Relaxed structures from a DFT study of Sc substituting for Al at the coincidence interface of Al3Sc(111) with Ta-terminated WC-type TaN(0001)

They can include metastable forms and reference structures, such as a clean host or a free molecule. Learned potentials proposed many of the starting structures, and made any amorphous part.

A periodic cell (Al53N36Sc19Ta48), relaxed in r2SCAN with the first 36 atoms held:
156
Lattice="8.6688 5.0049 0 -8.6688 5.0049 0 -2.8896 1.6683 25.4146" pbc="T T T"
N -4.333 2.505 21.137
N -1.443 2.498 21.141
N -8.674 5.012 21.141
N -5.771 5.012 21.141
N -2.895 5.012 21.141
N 0.008 5.012 21.141
N 2.885 5.012 21.141
N -7.223 7.51 21.137
N -4.333 7.503 21.141
N -1.443 7.51 21.137
N 1.446 7.503 21.141
N -2.881 10.017 21.141
Ta -5.78 3.341 22.597
Ta -2.886 3.341 22.597
Ta -0.001 3.341 22.597
Ta -10.112 5.842 22.645
Ta -7.223 5.839 22.597
Ta -4.333 5.842 22.645
Ta -1.443 5.839 22.597
Ta 1.446 5.842 22.645
Ta 4.336 5.839 22.597
Ta -5.775 8.346 22.597
Ta -2.89 8.346 22.597
Ta 0.004 8.346 22.597
Al -1.443 2.571 24.921
Al -8.611 4.975 24.921
Al -5.834 4.975 24.921
Al -2.831 4.975 24.921
Al -0.055 4.975 24.921
Al 2.948 4.975 24.921
Al -4.333 7.576 24.921
Al 1.446 7.576 24.921
Al -2.945 9.98 24.921
Sc -4.333 2.505 25.113
Sc -7.223 7.51 25.113
Sc -1.443 7.51 25.113
Sc -7.22 4.169 1.945
Sc -1.435 4.169 1.941
Sc 4.341 4.174 1.945
Al -2.902 1.678 1.976
Al 0.027 1.679 1.977
Al -4.327 4.143 1.971
Al 1.453 4.147 1.978
Al -5.794 6.686 1.973
Al -2.859 6.686 1.97
Al -0.011 6.686 1.975
Al 2.916 6.684 1.975
Al -1.439 9.152 1.976
Sc -4.324 2.5 4.319
Al -1.43 2.502 4.334
Sc 1.457 2.5 4.319
Al -8.647 4.998 4.346
Al -5.779 4.997 4.329
Al -2.857 4.991 4.317
Al 0.012 4.999 4.337
Al 2.911 4.998 4.345
Al 5.787 5.004 4.335
Al -4.324 7.517 4.327
Sc -1.435 7.506 4.319
Al 1.454 7.509 4.334
Sc -4.277 5.813 6.629
Al -5.771 3.344 6.695
Al -2.853 3.323 6.687
Al 0.025 3.327 6.703
Al 2.916 3.327 6.711
Al -7.198 5.83 6.712
Al -1.408 5.826 6.687
Sc 1.465 5.846 6.695
Al 4.351 5.841 6.692
Sc 7.234 5.829 6.695
Al -2.884 8.337 6.696
Al 0.012 8.335 6.694
Al -4.293 4.117 9.001
Al -2.817 6.676 9.001
Al 0.012 1.644 9.063
Al -2.838 1.67 9.062
Sc -1.414 4.16 9.086
Al 1.476 4.183 9.065
Sc 4.395 4.232 9.097
Sc -5.671 6.615 9.142
Al 0.028 6.639 9.062
Al 2.891 6.653 9.056
Sc 1.426 9.102 9.096
Al -1.422 9.194 9.056
Sc -4.333 2.501 11.342
Sc -1.439 7.514 11.341
Sc 1.42 2.522 11.419
Al -1.449 2.547 11.578
Al -8.636 4.992 11.58
Al -5.836 4.984 11.607
Al -2.857 4.992 11.569
Al -0.035 4.995 11.578
Al 2.922 4.99 11.58
Al 5.768 5 11.583
Al 1.447 7.527 11.583
Al -4.34 7.574 11.606
Ta -10.113 5.848 13.831
Ta -4.335 5.844 13.842
Ta 1.442 5.84 13.831
Ta -5.781 3.344 13.912
Ta -2.894 3.343 13.913
Ta -0.01 3.347 13.926
Ta -7.23 5.845 13.932
Ta -1.448 5.846 13.913
Ta 4.334 5.846 13.915
Ta -2.893 8.347 13.912
Ta -0.002 8.345 13.914
Ta -5.783 8.351 13.932
N -4.336 2.507 15.377
N -1.449 2.503 15.365
N -8.678 5.01 15.366
N -5.776 5.012 15.367
N -2.894 5.012 15.363
N 0.002 5.015 15.365
N 2.884 5.016 15.366
N -7.229 7.514 15.386
N -4.335 7.508 15.367
N -1.446 7.513 15.377
N 1.444 7.508 15.36
N -2.887 10.017 15.36
Ta -5.78 3.341 16.803
Ta -2.892 3.341 16.803
Ta -0.002 3.342 16.806
Ta -10.116 5.844 16.795
Ta -7.226 5.844 16.807
Ta -4.335 5.844 16.796
Ta -1.446 5.845 16.803
Ta 1.444 5.845 16.795
Ta 4.333 5.845 16.803
Ta -5.781 8.347 16.807
Ta -2.89 8.347 16.803
Ta -0.002 8.346 16.803
N -4.335 2.507 18.255
N -1.446 2.504 18.253
N -8.672 5.011 18.254
N -5.777 5.01 18.254
N -2.892 5.011 18.253
N 0.002 5.012 18.253
N 2.887 5.011 18.254
N -7.224 7.512 18.257
N -4.334 7.509 18.254
N -1.445 7.512 18.255
N 1.445 7.509 18.253
N -2.887 10.016 18.253
Ta -5.779 3.34 19.703
Ta -2.889 3.341 19.703
Ta 0 3.341 19.704
Ta -10.113 5.843 19.708
Ta -7.223 5.843 19.704
Ta -4.334 5.843 19.708
Ta -1.444 5.843 19.703
Ta 1.446 5.843 19.708
Ta 4.335 5.843 19.703
Ta -5.778 8.345 19.704
Ta -2.889 8.345 19.703
Ta 0.001 8.345 19.703

A periodic cell (Al53N36Sc19Ta48), relaxed in r2SCAN with the first 36 atoms held:
156
Lattice="8.6688 5.0049 0 -8.6688 5.0049 0 -2.8896 1.6683 25.4146" pbc="T T T"
N -4.333 2.505 21.137
N -1.443 2.498 21.141
N -8.674 5.012 21.141
N -5.771 5.012 21.141
N -2.895 5.012 21.141
N 0.008 5.012 21.141
N 2.885 5.012 21.141
N -7.223 7.51 21.137
N -4.333 7.503 21.141
N -1.443 7.51 21.137
N 1.446 7.503 21.141
N -2.881 10.017 21.141
Ta -5.78 3.341 22.597
Ta -2.886 3.341 22.597
Ta -0.001 3.341 22.597
Ta -10.112 5.842 22.645
Ta -7.223 5.839 22.597
Ta -4.333 5.842 22.645
Ta -1.443 5.839 22.597
Ta 1.446 5.842 22.645
Ta 4.336 5.839 22.597
Ta -5.775 8.346 22.597
Ta -2.89 8.346 22.597
Ta 0.004 8.346 22.597
Al -1.443 2.571 24.921
Al -8.611 4.975 24.921
Al -5.834 4.975 24.921
Al -2.831 4.975 24.921
Al -0.055 4.975 24.921
Al 2.948 4.975 24.921
Al -4.333 7.576 24.921
Al 1.446 7.576 24.921
Al -2.945 9.98 24.921
Sc -4.333 2.505 25.113
Sc -7.223 7.51 25.113
Sc -1.443 7.51 25.113
Sc -7.218 4.17 1.944
Sc -1.439 4.171 1.944
Sc 4.341 4.171 1.943
Al -2.904 1.681 1.974
Al 0.026 1.679 1.974
Al -4.33 4.146 1.973
Al 1.451 4.146 1.975
Al -5.794 6.686 1.972
Al -2.864 6.685 1.973
Al -0.014 6.685 1.975
Al 2.915 6.683 1.975
Al -1.438 9.151 1.976
Sc -4.327 2.502 4.315
Al -1.433 2.504 4.332
Sc 1.458 2.498 4.313
Al -8.651 4.998 4.34
Al -5.777 4.999 4.333
Al -2.875 5 4.332
Al 0.008 5 4.333
Al 2.908 4.999 4.341
Al 5.785 5.004 4.337
Al -4.325 7.514 4.332
Sc -1.437 7.506 4.316
Al 1.452 7.508 4.336
Sc -1.432 0.834 6.695
Al -5.772 3.332 6.691
Al -2.88 3.331 6.678
Al 0.024 3.327 6.67
Al 2.907 3.334 6.693
Al -7.21 5.833 6.693
Sc -4.327 5.84 6.672
Al -1.431 5.841 6.678
Sc 1.454 5.835 6.696
Al 4.346 5.835 6.689
Al -2.879 8.344 6.691
Al 0.013 8.341 6.691
Al 0.018 1.642 9.049
Sc -1.376 4.136 9.011
Al -4.321 4.16 9.006
Al -2.867 6.674 9.006
Al 2.891 6.658 9.04
Al -1.426 9.192 9.042
Al -2.857 1.662 9.054
Al 1.481 4.178 9.051
Sc 4.356 4.18 9.088
Al -5.721 6.644 9.072
Al 0.027 6.654 9.055
Sc 1.453 9.161 9.086
Sc 1.448 2.507 11.341
Sc 4.313 7.46 11.345
Sc -1.41 7.557 11.347
Sc -2.885 5.007 11.466
Al -1.45 2.512 11.57
Al -8.626 5.006 11.574
Al -5.83 5.004 11.597
Al -0.007 5.012 11.57
Al 2.915 4.976 11.573
Al 5.751 4.987 11.578
Al 1.451 7.549 11.578
Al -4.354 7.559 11.597
Ta 1.455 5.852 13.834
Ta -1.448 10.835 13.835
Ta -2.889 3.334 13.917
Ta -5.764 3.354 13.907
Ta -0.018 3.352 13.9
Ta -1.439 5.846 13.918
Ta 4.339 5.833 13.917
Ta -7.236 5.855 13.924
Ta -4.364 5.861 13.866
Ta -2.893 8.327 13.908
Ta 0.013 8.348 13.916
Ta -5.794 8.352 13.924
N -4.337 2.506 15.379
N -1.444 2.498 15.364
N -8.675 5.01 15.369
N -5.783 5.014 15.373
N -2.896 5.013 15.368
N 0.008 5.013 15.364
N 2.886 5.015 15.369
N -7.231 7.516 15.38
N -4.34 7.513 15.373
N -1.446 7.515 15.379
N 1.448 7.511 15.363
N -2.887 10.012 15.364
Ta -5.779 3.341 16.803
Ta -2.889 3.341 16.803
Ta 0 3.341 16.802
Ta -10.114 5.843 16.795
Ta -7.226 5.845 16.806
Ta -4.335 5.844 16.8
Ta -1.444 5.843 16.803
Ta 1.445 5.844 16.795
Ta 4.335 5.845 16.803
Ta -5.781 8.348 16.806
Ta -2.889 8.346 16.803
Ta -0.001 8.345 16.803
N -4.334 2.506 18.255
N -1.444 2.503 18.253
N -8.672 5.01 18.254
N -5.777 5.01 18.255
N -2.891 5.01 18.255
N 0.004 5.01 18.253
N 2.888 5.012 18.255
N -7.225 7.512 18.257
N -4.334 7.51 18.255
N -1.444 7.512 18.255
N 1.446 7.509 18.254
N -2.887 10.015 18.254
Ta -5.778 3.34 19.703
Ta -2.889 3.34 19.703
Ta 0.001 3.34 19.703
Ta -10.113 5.843 19.708
Ta -7.223 5.843 19.704
Ta -4.334 5.843 19.709
Ta -1.444 5.843 19.703
Ta 1.446 5.843 19.708
Ta 4.336 5.843 19.703
Ta -5.779 8.345 19.704
Ta -2.889 8.345 19.703
Ta 0.001 8.345 19.703

A periodic cell (Al53N36Sc19Ta48), relaxed in r2SCAN with the first 36 atoms held:
156
Lattice="8.6688 5.0049 0 -8.6688 5.0049 0 -2.8896 1.6683 25.4146" pbc="T T T"
N -4.333 2.505 21.137
N -1.443 2.498 21.141
N -8.674 5.012 21.141
N -5.771 5.012 21.141
N -2.895 5.012 21.141
N 0.008 5.012 21.141
N 2.885 5.012 21.141
N -7.223 7.51 21.137
N -4.333 7.503 21.141
N -1.443 7.51 21.137
N 1.446 7.503 21.141
N -2.881 10.017 21.141
Ta -5.78 3.341 22.597
Ta -2.886 3.341 22.597
Ta -0.001 3.341 22.597
Ta -10.112 5.842 22.645
Ta -7.223 5.839 22.597
Ta -4.333 5.842 22.645
Ta -1.443 5.839 22.597
Ta 1.446 5.842 22.645
Ta 4.336 5.839 22.597
Ta -5.775 8.346 22.597
Ta -2.89 8.346 22.597
Ta 0.004 8.346 22.597
Al -1.443 2.571 24.921
Al -8.611 4.975 24.921
Al -5.834 4.975 24.921
Al -2.831 4.975 24.921
Al -0.055 4.975 24.921
Al 2.948 4.975 24.921
Al -4.333 7.576 24.921
Al 1.446 7.576 24.921
Al -2.945 9.98 24.921
Sc -4.333 2.505 25.113
Sc -7.223 7.51 25.113
Sc -1.443 7.51 25.113
Sc -7.218 4.17 1.944
Sc -1.439 4.171 1.944
Sc 4.341 4.171 1.943
Al -2.904 1.681 1.974
Al 0.026 1.679 1.974
Al -4.33 4.146 1.973
Al 1.451 4.146 1.975
Al -5.794 6.686 1.972
Al -2.864 6.685 1.973
Al -0.014 6.685 1.975
Al 2.915 6.683 1.975
Al -1.438 9.151 1.976
Sc -4.327 2.502 4.315
Al -1.433 2.504 4.332
Sc 1.458 2.498 4.313
Al -8.651 4.999 4.34
Al -5.777 4.999 4.333
Al -2.875 5 4.332
Al 0.008 5 4.333
Al 2.908 4.999 4.341
Al 5.785 5.004 4.337
Al -4.325 7.515 4.332
Sc -1.437 7.506 4.316
Al 1.452 7.508 4.336
Sc -1.432 0.834 6.695
Al -5.772 3.332 6.691
Al -2.88 3.33 6.678
Al 0.023 3.327 6.67
Al 2.907 3.334 6.693
Al -7.21 5.833 6.693
Sc -4.327 5.84 6.672
Al -1.431 5.841 6.678
Sc 1.454 5.835 6.696
Al 4.346 5.835 6.689
Al -2.879 8.343 6.691
Al 0.013 8.341 6.691
Al 0.018 1.642 9.049
Sc -1.376 4.136 9.011
Al -4.32 4.16 9.006
Al -2.867 6.674 9.006
Al 2.891 6.658 9.04
Al -1.426 9.192 9.042
Al -2.857 1.662 9.054
Al 1.481 4.178 9.051
Sc 4.356 4.18 9.088
Al -5.721 6.644 9.072
Al 0.027 6.654 9.055
Sc 1.453 9.161 9.086
Sc 1.448 2.507 11.341
Sc 4.313 7.46 11.345
Sc -1.41 7.557 11.347
Sc -2.886 5.008 11.466
Al -1.45 2.512 11.57
Al -8.626 5.006 11.574
Al -5.831 5.004 11.597
Al -0.007 5.012 11.57
Al 2.915 4.976 11.573
Al 5.751 4.987 11.578
Al 1.451 7.549 11.578
Al -4.354 7.559 11.597
Ta 1.455 5.852 13.834
Ta -1.448 10.835 13.835
Ta -2.889 3.334 13.917
Ta -5.764 3.354 13.907
Ta -0.018 3.352 13.9
Ta -1.439 5.846 13.918
Ta 4.339 5.833 13.917
Ta -7.236 5.855 13.924
Ta -4.364 5.861 13.866
Ta -2.893 8.327 13.908
Ta 0.013 8.348 13.916
Ta -5.794 8.352 13.924
N -4.337 2.506 15.379
N -1.444 2.498 15.364
N -8.675 5.01 15.369
N -5.783 5.014 15.373
N -2.896 5.013 15.368
N 0.008 5.013 15.364
N 2.886 5.015 15.369
N -7.231 7.516 15.38
N -4.34 7.513 15.373
N -1.446 7.515 15.379
N 1.448 7.511 15.363
N -2.887 10.012 15.364
Ta -5.779 3.341 16.803
Ta -2.889 3.341 16.803
Ta 0 3.341 16.802
Ta -10.114 5.843 16.795
Ta -7.226 5.845 16.806
Ta -4.335 5.844 16.8
Ta -1.444 5.843 16.803
Ta 1.445 5.844 16.795
Ta 4.335 5.845 16.803
Ta -5.781 8.348 16.806
Ta -2.889 8.346 16.803
Ta -0.001 8.345 16.803
N -4.334 2.506 18.255
N -1.444 2.503 18.253
N -8.672 5.01 18.254
N -5.777 5.01 18.255
N -2.891 5.01 18.255
N 0.004 5.01 18.253
N 2.888 5.012 18.255
N -7.225 7.512 18.257
N -4.334 7.51 18.255
N -1.444 7.512 18.255
N 1.446 7.509 18.254
N -2.887 10.015 18.254
Ta -5.778 3.34 19.703
Ta -2.889 3.34 19.703
Ta 0.001 3.34 19.703
Ta -10.113 5.843 19.708
Ta -7.223 5.843 19.704
Ta -4.334 5.843 19.709
Ta -1.444 5.843 19.703
Ta 1.446 5.843 19.708
Ta 4.336 5.843 19.703
Ta -5.779 8.345 19.704
Ta -2.889 8.345 19.703
Ta 0.001 8.345 19.703

A periodic cell (Al54N36Sc18Ta48), relaxed in r2SCAN with the first 36 atoms held:
156
Lattice="8.6688 5.0049 0 -8.6688 5.0049 0 -2.8896 1.6683 25.4146" pbc="T T T"
N -4.333 2.505 21.137
N -1.443 2.498 21.141
N -8.674 5.012 21.141
N -5.771 5.012 21.141
N -2.895 5.012 21.141
N 0.008 5.012 21.141
N 2.885 5.012 21.141
N -7.223 7.51 21.137
N -4.333 7.503 21.141
N -1.443 7.51 21.137
N 1.446 7.503 21.141
N -2.881 10.017 21.141
Ta -5.78 3.341 22.597
Ta -2.886 3.341 22.597
Ta -0.001 3.341 22.597
Ta -10.112 5.842 22.645
Ta -7.223 5.839 22.597
Ta -4.333 5.842 22.645
Ta -1.443 5.839 22.597
Ta 1.446 5.842 22.645
Ta 4.336 5.839 22.597
Ta -5.775 8.346 22.597
Ta -2.89 8.346 22.597
Ta 0.004 8.346 22.597
Al -1.443 2.571 24.921
Al -8.611 4.975 24.921
Al -5.834 4.975 24.921
Al -2.831 4.975 24.921
Al -0.055 4.975 24.921
Al 2.948 4.975 24.921
Al -4.333 7.576 24.921
Al 1.446 7.576 24.921
Al -2.945 9.98 24.921
Sc -4.333 2.505 25.113
Sc -7.223 7.51 25.113
Sc -1.443 7.51 25.113
Sc -7.219 4.178 1.947
Sc -1.438 4.179 1.948
Sc 4.341 4.178 1.946
Al -2.903 1.689 1.983
Al 0.023 1.686 1.98
Al -4.329 4.154 1.982
Al 1.451 4.155 1.981
Al -5.792 6.693 1.976
Al -2.865 6.692 1.976
Al -0.013 6.693 1.98
Al 2.916 6.692 1.982
Al -1.439 9.162 1.983
Sc -4.327 2.515 4.343
Al -1.434 2.516 4.342
Sc 1.458 2.511 4.32
Al -8.653 5.014 4.346
Al -5.777 5.011 4.342
Al -2.874 5.012 4.34
Al 0.01 5.014 4.339
Al 5.786 5.02 4.347
Al -4.325 7.529 4.337
Sc -1.438 7.521 4.325
Al 1.453 7.521 4.345
Al 2.91 5.013 4.353
Sc -1.435 0.856 6.714
Al -5.762 3.349 6.727
Al 0.029 3.344 6.678
Al -2.883 3.35 6.708
Al 2.909 3.355 6.703
Al -7.209 5.852 6.699
Sc -4.326 5.856 6.678
Al -1.432 5.861 6.684
Sc 1.461 5.856 6.711
Al 4.348 5.864 6.728
Al -2.88 8.368 6.704
Al 0.015 8.358 6.7
Sc -1.336 4.185 9.007
Al -2.871 6.672 9.02
Al 0.011 1.672 9.058
Al -4.332 4.143 9.068
Sc -7.251 4.195 9.08
Al 1.502 4.217 9.07
Sc 4.361 4.179 9.093
Al -5.719 6.652 9.071
Al 0.046 6.686 9.06
Al 2.928 6.707 9.124
Al -1.441 9.22 9.062
Al -2.885 1.735 9.154
Sc 1.464 2.513 11.347
Sc -1.415 7.551 11.352
Sc -2.913 4.933 11.452
Al -1.458 2.488 11.566
Al -8.617 5.004 11.574
Al -5.809 4.982 11.594
Al -0.014 5.007 11.571
Al 2.923 5.022 11.587
Al 5.751 5.024 11.597
Al 1.481 7.534 11.576
Al 4.318 7.452 11.601
Al -4.34 7.556 11.594
Ta 1.437 5.84 13.848
Ta -1.434 10.823 13.847
Ta -5.76 3.343 13.898
Ta -2.893 3.319 13.907
Ta -0.027 3.341 13.887
Ta -7.223 5.85 13.919
Ta -1.447 5.84 13.911
Ta 4.335 5.83 13.923
Ta -4.358 5.869 13.862
Ta -2.887 8.336 13.907
Ta 0.016 8.336 13.911
Ta -5.795 8.358 13.916
N -1.446 2.495 15.362
N -5.779 5.008 15.366
N -2.897 5.006 15.36
N 0.004 5.008 15.358
N 2.884 5.012 15.371
N -7.231 7.513 15.369
N -4.339 7.513 15.366
N -1.446 7.51 15.371
N 1.449 7.506 15.363
N 4.332 7.505 15.38
N -2.885 10.011 15.366
N -0.002 10.01 15.364
Ta -5.78 3.338 16.801
Ta -2.89 3.339 16.801
Ta -0.001 3.338 16.798
Ta -10.114 5.84 16.796
Ta -7.225 5.842 16.802
Ta -4.334 5.84 16.797
Ta -1.445 5.84 16.8
Ta 1.444 5.841 16.796
Ta 4.334 5.841 16.806
Ta -5.781 8.344 16.803
Ta -2.889 8.343 16.802
Ta 0 8.342 16.801
N -4.335 2.505 18.255
N -1.444 2.502 18.252
N -8.671 5.008 18.252
N -5.777 5.008 18.253
N -2.891 5.008 18.252
N 0.003 5.008 18.251
N 2.888 5.009 18.254
N -7.225 7.51 18.254
N -4.334 7.507 18.252
N -1.444 7.51 18.253
N 1.446 7.508 18.253
N -2.887 10.013 18.254
Ta -5.778 3.339 19.703
Ta -2.889 3.339 19.702
Ta 0.001 3.339 19.702
Ta -10.113 5.842 19.707
Ta -7.223 5.842 19.702
Ta -4.334 5.842 19.707
Ta -1.444 5.842 19.702
Ta 1.445 5.842 19.708
Ta 4.335 5.842 19.703
Ta -5.779 8.344 19.703
Ta -2.889 8.344 19.703
Ta 0.001 8.344 19.702

A slab (Al53N36Sc19Ta48), relaxed in r2SCAN with the first 36 atoms held:
156
Lattice="8.6688 5.0049 0 -8.6688 5.0049 0 0 0 36.1" pbc="T T F"
N -0.005 0.007 13.74
N -4.333 2.506 13.737
N -1.443 2.498 13.74
N 1.446 2.506 13.737
N -5.771 5.012 13.74
N -2.895 5.012 13.74
N 0.008 5.012 13.74
N 2.885 5.012 13.74
N 5.788 5.012 13.74
N -4.333 7.503 13.74
N -1.443 7.511 13.737
N 1.446 7.503 13.74
Ta -1.443 0.837 15.244
Ta 1.446 0.835 15.197
Ta -5.78 3.341 15.197
Ta -2.886 3.341 15.197
Ta -0.001 3.341 15.197
Ta 2.894 3.341 15.197
Ta 5.779 3.341 15.197
Ta -4.333 5.842 15.244
Ta -1.443 5.84 15.197
Ta 1.447 5.842 15.244
Ta 4.336 5.84 15.197
Ta 0.004 8.346 15.197
Al -1.443 2.571 17.52
Al 4.336 2.571 17.52
Al -8.611 4.976 17.52
Al -5.834 4.976 17.52
Al -2.831 4.976 17.52
Al -0.055 4.976 17.52
Al 2.948 4.976 17.52
Al 5.724 4.976 17.52
Al 1.446 7.576 17.52
Sc -4.333 2.506 17.713
Sc 1.446 2.506 17.713
Sc -1.443 7.511 17.713
Sc -2.881 6.666 4.225
Ta -1.448 0.838 6.486
Ta -5.78 3.343 6.486
Ta -2.888 3.348 6.476
Ta 0.004 3.343 6.485
Ta 2.898 3.336 6.477
Ta 5.781 3.363 6.535
Ta -7.22 5.839 6.485
Ta -4.352 5.831 6.536
Ta -1.423 5.831 6.537
Ta 1.444 5.839 6.485
Ta 4.34 5.843 6.486
Ta -0.005 8.341 6.476
N 0.003 0.005 7.959
N -4.334 2.504 7.959
N -1.443 2.503 7.959
N 1.444 2.507 7.959
N 4.327 2.511 7.978
N -5.793 5 7.978
N -2.888 4.998 7.978
N 0.016 5 7.979
N 2.889 5.01 7.959
N 5.781 5.025 7.978
N -1.435 7.516 7.978
N 1.449 7.512 7.959
Ta -1.443 0.839 9.395
Ta 1.445 0.838 9.394
Ta -5.778 3.339 9.394
Ta -2.888 3.338 9.393
Ta 0.002 3.339 9.394
Ta 2.89 3.341 9.393
Ta 5.78 3.341 9.406
Ta -4.334 5.842 9.406
Ta -1.443 5.842 9.406
Ta 1.448 5.843 9.395
Ta 4.335 5.844 9.394
Ta 0.003 8.346 9.393
N 0.001 0.004 10.849
N -4.333 2.506 10.848
N -1.443 2.505 10.849
N 1.446 2.506 10.848
N 2.89 5.009 10.849
N 1.446 7.51 10.849
N 4.335 2.506 10.854
N -5.779 5.008 10.852
N -2.889 5.008 10.854
N 0.004 5.008 10.852
N 5.782 5.011 10.852
N -1.442 7.512 10.853
Ta -1.443 0.838 12.306
Ta 1.446 0.838 12.301
Ta -5.778 3.34 12.301
Ta -2.888 3.339 12.301
Ta 0.002 3.34 12.301
Ta 2.89 3.34 12.301
Ta 5.781 3.34 12.303
Ta -4.333 5.842 12.309
Ta -1.443 5.842 12.303
Ta 1.446 5.843 12.306
Ta 4.336 5.843 12.301
Ta 0.002 8.345 12.301
Sc -1.442 0.837 19.961
Al -5.795 3.351 20.002
Al -2.869 3.351 20.002
Al -0.015 3.35 20.005
Al 2.909 3.351 20.002
Al 5.764 3.351 20.003
Al -7.222 5.82 20.001
Sc -4.332 5.842 19.967
Al -1.443 5.819 20
Sc 1.447 5.842 19.96
Al 4.336 5.818 19.999
Al 0.021 8.357 20
Sc -7.222 4.178 22.35
Al -2.889 1.673 22.364
Al -0.003 1.671 22.372
Al 2.892 1.673 22.376
Al -4.336 4.184 22.373
Sc -1.448 4.178 22.352
Al 1.447 4.181 22.371
Sc 4.335 4.174 22.351
Al 7.224 4.181 22.366
Al -2.896 6.678 22.376
Al 0.001 6.681 22.364
Al 2.887 6.678 22.366
Sc -4.337 2.507 24.738
Al -1.452 2.506 24.716
Sc 1.438 2.515 24.745
Al 4.332 2.504 24.741
Al -8.656 5.008 24.737
Al -5.775 5.018 24.739
Al -2.892 5.014 24.748
Al 0 5.021 24.717
Al 2.901 5.005 24.738
Al 5.775 5.009 24.721
Sc -1.443 7.521 24.739
Al 1.445 7.52 24.723
Sc 7.213 5.841 27.043
Sc 1.446 5.861 27.045
Al 1.429 0.879 27.137
Al -2.906 3.318 27.113
Al -0.004 3.347 27.102
Al 2.852 3.339 27.142
Al -5.768 3.351 27.127
Sc -4.344 5.855 27.147
Al -1.429 5.88 27.114
Al -2.89 8.339 27.126
Al 4.334 5.885 27.152
Al -0.028 8.335 27.151
Sc 4.33 4.128 29.44
Sc -7.177 4.215 29.441
Sc -1.428 4.174 29.404
Al -0.039 1.698 29.533
Al -4.272 4.001 29.482
Al 1.412 4.205 29.534
Al -2.701 6.723 29.485
Al 5.781 6.648 29.592
Al 0.034 6.701 29.587
Al 2.914 6.655 29.612
Al -1.407 9.183 29.611

A slab (Al53N36Sc19Ta48), relaxed in r2SCAN with the first 36 atoms held:
156
Lattice="8.6688 5.0049 0 -8.6688 5.0049 0 0 0 36.1" pbc="T T F"
N -0.005 0.007 13.74
N -4.333 2.506 13.737
N -1.443 2.498 13.74
N 1.446 2.506 13.737
N -5.771 5.012 13.74
N -2.895 5.012 13.74
N 0.008 5.012 13.74
N 2.885 5.012 13.74
N 5.788 5.012 13.74
N -4.333 7.503 13.74
N -1.443 7.511 13.737
N 1.446 7.503 13.74
Ta -1.443 0.837 15.244
Ta 1.446 0.835 15.197
Ta -5.78 3.341 15.197
Ta -2.886 3.341 15.197
Ta -0.001 3.341 15.197
Ta 2.894 3.341 15.197
Ta 5.779 3.341 15.197
Ta -4.333 5.842 15.244
Ta -1.443 5.84 15.197
Ta 1.447 5.842 15.244
Ta 4.336 5.84 15.197
Ta 0.004 8.346 15.197
Al -1.443 2.571 17.52
Al 4.336 2.571 17.52
Al -8.611 4.976 17.52
Al -5.834 4.976 17.52
Al -2.831 4.976 17.52
Al -0.055 4.976 17.52
Al 2.948 4.976 17.52
Al 5.724 4.976 17.52
Al 1.446 7.576 17.52
Sc -4.333 2.506 17.713
Sc 1.446 2.506 17.713
Sc -1.443 7.511 17.713
Ta -1.443 0.838 6.499
Ta 1.446 0.838 6.499
Ta -5.778 3.34 6.499
Ta -2.888 3.341 6.499
Ta 0.001 3.341 6.499
Ta 2.891 3.34 6.499
Ta 5.78 3.34 6.499
Ta -4.333 5.843 6.499
Ta -1.444 5.843 6.499
Ta 1.446 5.843 6.499
Ta 4.336 5.843 6.499
Ta 0.001 8.345 6.499
N 0.001 0.004 7.973
N -4.333 2.506 7.973
N -1.443 2.506 7.973
N 1.446 2.506 7.973
N 4.336 2.506 7.973
N -5.778 5.009 7.973
N -2.888 5.009 7.973
N 0.001 5.009 7.973
N 2.891 5.009 7.973
N 5.781 5.009 7.973
N -1.443 7.511 7.973
N 1.446 7.511 7.973
Ta -1.443 0.838 9.397
Ta 1.446 0.838 9.396
Ta -5.778 3.34 9.396
Ta -2.888 3.34 9.396
Ta 0.001 3.34 9.396
Ta 2.891 3.34 9.396
Ta 5.781 3.34 9.396
Ta -4.333 5.843 9.397
Ta -1.443 5.843 9.396
Ta 1.446 5.843 9.397
Ta 4.336 5.843 9.396
Ta 0.001 8.345 9.396
N 0 0.004 10.852
N -4.333 2.506 10.851
N -1.443 2.505 10.852
N 1.446 2.506 10.851
N 4.336 2.505 10.852
N -5.777 5.009 10.852
N -2.889 5.009 10.852
N 0.002 5.009 10.852
N 2.89 5.009 10.852
N 5.782 5.009 10.852
N -1.443 7.511 10.851
N 1.446 7.51 10.852
Ta -1.443 0.838 12.307
Ta 1.446 0.838 12.302
Ta -5.778 3.34 12.302
Ta -2.888 3.34 12.302
Ta 0.001 3.34 12.302
Ta 2.891 3.34 12.302
Ta 5.781 3.34 12.302
Ta -4.333 5.843 12.307
Ta -1.444 5.843 12.302
Ta 1.446 5.843 12.307
Ta 4.336 5.843 12.302
Ta 0.001 8.345 12.302
Sc -1.444 0.838 19.961
Al -5.797 3.352 20.001
Al -2.871 3.352 20.001
Al -0.016 3.351 20.004
Al 2.908 3.353 20.003
Al 5.762 3.351 20.002
Al -7.224 5.821 20.002
Sc -4.334 5.843 19.966
Al -1.444 5.82 20
Sc 1.446 5.843 19.961
Al 4.335 5.819 20.002
Al 0.018 8.357 20.002
Sc -1.447 4.177 22.348
Al -2.885 1.672 22.367
Al -0.002 1.674 22.372
Al 2.89 1.673 22.379
Sc -7.224 4.179 22.353
Al -4.336 4.181 22.37
Al 1.444 4.179 22.37
Sc 4.333 4.174 22.354
Al 7.226 4.181 22.367
Al -2.895 6.678 22.372
Al 0.004 6.676 22.367
Al 2.886 6.676 22.368
Al 0.003 0.011 24.729
Sc -4.336 2.507 24.736
Al -1.447 2.513 24.726
Al 4.33 2.51 24.744
Al -5.781 5.016 24.743
Al -2.895 5.016 24.73
Al -0.004 5.013 24.724
Al 2.887 5.007 24.729
Al 5.78 5.011 24.721
Sc -1.444 7.517 24.737
Al 1.445 7.513 24.721
Sc 1.44 2.513 24.759
Sc -1.454 0.844 27.053
Al -5.758 3.33 27.114
Al -2.913 3.327 27.128
Al 0.015 3.334 27.134
Sc -4.33 5.845 27.096
Al -1.442 5.879 27.128
Sc 1.438 5.854 27.05
Al 4.33 5.869 27.109
Al -2.863 8.337 27.117
Al -0.019 8.342 27.111
Al 1.449 0.891 27.187
Al 2.852 3.317 27.189
Sc -1.447 4.181 29.424
Sc 4.365 4.216 29.413
Sc 1.428 9.145 29.413
Al 2.915 6.68 29.548
Al -1.429 9.165 29.548
Al -0.041 1.641 29.603
Al -2.894 1.707 29.569
Al -4.351 4.065 29.56
Al 1.453 4.235 29.599
Al -0.028 6.672 29.568
Al -2.798 6.759 29.565
Sc 2.895 1.676 29.911
